Relaxed surfaces of BeGeSb2 (I-42d)

Miller indices refer to the conventional cell with roughly a = 5.9 Å, c = 11.9 Å. A slab's termination, or an adsorbate's site, needn't be the most stable one. Unless it was free, the lattice is the bulk crystal's, which may come from another functional.

A (110) slab (4 Be, 4 Ge and 8 Sb atoms), relaxed in r2SCAN:
16
Lattice="7.2085 0 0 -2.4313 6.7861 0 0 0 20.7509" pbc="T T F"
Sb 3.607 2.642 7.021
Sb -1.291 5.88 7.022
Ge 3.438 0.184 7.712
Be 5.726 3.543 7.752
Sb 0.164 2.604 9.219
Be 2.526 3.234 9.228
Ge -2.327 6.74 9.313
Sb 2.443 5.697 9.485
Sb 3.659 2.304 11.266
Ge -1.112 3.347 11.438
Sb -1.052 5.997 11.532
Be 1.311 6.627 11.523
Be 6.941 0.15 12.998
Ge 2.222 3.577 13.039
Sb -0.076 2.487 13.729
Sb 2.391 6.035 13.73

A (110) slab with S added as an adsorbate (4 Be, 4 Ge, 1 S and 8 Sb atoms), relaxed in r2SCAN with the first 8 atoms held:
17
Lattice="7.2085 0 0 -2.4313 6.7861 0 0 0 20.7509" pbc="T T F"
Sb 3.607 2.642 5.771
Sb -1.291 5.88 5.772
Ge 3.438 0.184 6.462
Be 5.726 3.543 6.502
Sb 0.164 2.604 7.969
Be 2.526 3.234 7.978
Ge -2.327 6.74 8.063
Sb 2.443 5.697 8.235
Sb 3.655 2.327 9.938
Ge -1.103 3.308 10.137
Sb -1.088 5.982 10.308
Be 1.324 6.641 10.334
Be 4.308 6.734 11.745
Ge 3.304 3.719 12.134
Sb -0.255 2.295 12.42
Sb 2.224 5.999 12.615
S 4.849 3.055 13.578

A (110) slab (4 Be, 4 Ge and 8 Sb atoms), relaxed in r2SCAN with the first 8 atoms held:
16
Lattice="7.2085 0 0 -2.4313 6.7861 0 0 0 20.7509" pbc="T T F"
Sb 3.607 2.642 5.771
Sb -1.291 5.88 5.772
Ge 3.438 0.184 6.462
Be 5.726 3.543 6.502
Sb 0.164 2.604 7.969
Be 2.526 3.234 7.978
Ge -2.327 6.74 8.063
Sb 2.443 5.697 8.235
Sb 3.426 2.272 10.084
Ge 5.919 3.257 10.108
Sb -0.901 5.901 10.148
Be 1.492 6.55 10.374
Ge 1.959 3.824 11.788
Be 5.22 5.205 12.129
Sb 2.954 6.02 12.521
Sb -0.477 3.175 12.609
